Relaxed crystal structures

Ca3AlN3 (P21/c), relaxed in r2SCAN:
{"group": "P2_1/c", "cell": {"a": 6.854, "b": 6.099, "c": 9.761, "beta": 93.83}, "sites": [["Ca", "4e", 0.076, 0.1419, 0.1494], ["Ca", "4e", 0.3529, 0.7175, 0.8047], ["Ca", "4e", 0.3729, 0.2069, 0.9238], ["Al", "4e", 0.1602, 0.5904, 0.0601], ["N", "4e", 0.1033, 0.0388, 0.3823], ["N", "4e", 0.2584, 0.6242, 0.5288], ["N", "4e", 0.3397, 0.0685, 0.6762]]}

Ca4MgSi2N6 (C2/m), relaxed in r2SCAN:
{"group": "C2/m", "cell": {"a": 6.155, "b": 9.661, "c": 6.08, "beta": 103.61}, "sites": [["Ca", "4g", 0, 0.3028, 0], ["Ca", "4h", 0, 0.1754, 0.5], ["Mg", "2d", 0.5, 0, 0.5], ["Si", "4i", 0.1626, 0, 0.1508], ["N", "8j", 0.2924, 0.1459, 0.2806], ["N", "4i", 0.8687, 0, 0.1479]]}

LiCa2SiN3 (C2/m), relaxed in r2SCAN:
{"group": "C2/m", "cell": {"a": 6.019, "b": 9.851, "c": 6.006, "beta": 100.84}, "sites": [["Ca", "4g", 0, 0.2838, 0], ["Ca", "4h", 0, 0.1851, 0.5], ["Li", "4i", 0.5969, 0, 0.3611], ["Si", "4i", 0.1684, 0, 0.1534], ["N", "8j", 0.2952, 0.144, 0.2762], ["N", "4i", 0.8646, 0, 0.1535]]}

NaCa2SiN3 (C2/m), relaxed in r2SCAN:
{"group": "C2/m", "cell": {"a": 6.391, "b": 9.881, "c": 6.013, "beta": 100.87}, "sites": [["Ca", "4g", 0, 0.2685, 0], ["Ca", "4h", 0, 0.1862, 0.5], ["Na", "4i", 0.6133, 0, 0.3656], ["Si", "4i", 0.1691, 0, 0.1463], ["N", "8j", 0.2879, 0.1474, 0.2652], ["N", "4i", 0.8886, 0, 0.1607]]}

LiCa2SiN3 (C2/c), relaxed in r2SCAN:
{"group": "C2/c", "cell": {"a": 6.006, "b": 9.878, "c": 12.014, "beta": 101.16}, "sites": [["Ca", "4e", 0, 0.3063, 0.25], ["Ca", "4e", 0, 0.7334, 0.25], ["Ca", "8f", 0.0033, 0.1847, 0.4989], ["Li", "8f", 0.5939, 0.019, 0.4315], ["Si", "8f", 0.1677, 0.0073, 0.3271], ["N", "8f", 0.2865, 0.1559, 0.3805], ["N", "8f", 0.3026, 0.8685, 0.3964], ["N", "8f", 0.8633, 0.9967, 0.3261]]}

LiCa2GeN3 (C2/c), relaxed in r2SCAN:
{"group": "C2/c", "cell": {"a": 6.131, "b": 10.193, "c": 12.104, "beta": 99.82}, "sites": [["Ca", "4e", 0, 0.3121, 0.25], ["Ca", "4e", 0, 0.7508, 0.25], ["Ca", "8f", 0.0047, 0.1853, 0.498], ["Li", "8f", 0.6011, 0.0275, 0.4308], ["Ge", "8f", 0.1761, 0.0119, 0.3284], ["N", "8f", 0.286, 0.1703, 0.3762], ["N", "8f", 0.3145, 0.8694, 0.4031], ["N", "8f", 0.8589, 0.9934, 0.3335]]}

Ca4MgTi2N6 (C2/m), relaxed in r2SCAN:
{"group": "C2/m", "cell": {"a": 6.493, "b": 10.192, "c": 6.067, "beta": 100.31}, "sites": [["Ca", "4g", 0, 0.2756, 0], ["Ca", "4h", 0, 0.1728, 0.5], ["Mg", "2d", 0.5, 0, 0.5], ["Ti", "4i", 0.1839, 0, 0.1417], ["N", "8j", 0.3125, 0.1519, 0.2783], ["N", "4i", 0.8951, 0, 0.1829]]}

Ca4MgSi2N6 (Fddd), relaxed in r2SCAN:
{"group": "Fddd", "origin": 1, "cell": {"a": 7.559, "b": 9.624, "c": 19.273}, "sites": [["Ca", "16g", 0, 0, 0.3479], ["Ca", "16g", 0, 0, 0.1626], ["Mg", "8a", 0, 0, 0], ["Si", "16e", 0.3432, 0, 0], ["N", "32h", 0.2134, 0.996, 0.0731], ["N", "16f", 0, 0.6398, 0]]}

Ca4MgGe2N6 (Fddd), relaxed in r2SCAN:
{"group": "Fddd", "origin": 1, "cell": {"a": 7.792, "b": 9.621, "c": 19.848}, "sites": [["Ca", "16g", 0, 0, 0.3464], ["Ca", "16g", 0, 0, 0.1611], ["Mg", "8a", 0, 0, 0], ["Ge", "16e", 0.3396, 0, 0], ["N", "32h", 0.2059, 0.9949, 0.0753], ["N", "16f", 0, 0.6527, 0]]}

Ca4BeSi2N6 (Fddd), relaxed in r2SCAN:
{"group": "Fddd", "origin": 1, "cell": {"a": 7.257, "b": 9.733, "c": 19.007}, "sites": [["Ca", "16g", 0, 0, 0.3448], ["Ca", "16g", 0, 0, 0.1649], ["Be", "8a", 0, 0, 0], ["Si", "16e", 0.3367, 0, 0], ["N", "32h", 0.197, 0.993, 0.071], ["N", "16f", 0, 0.6381, 0]]}
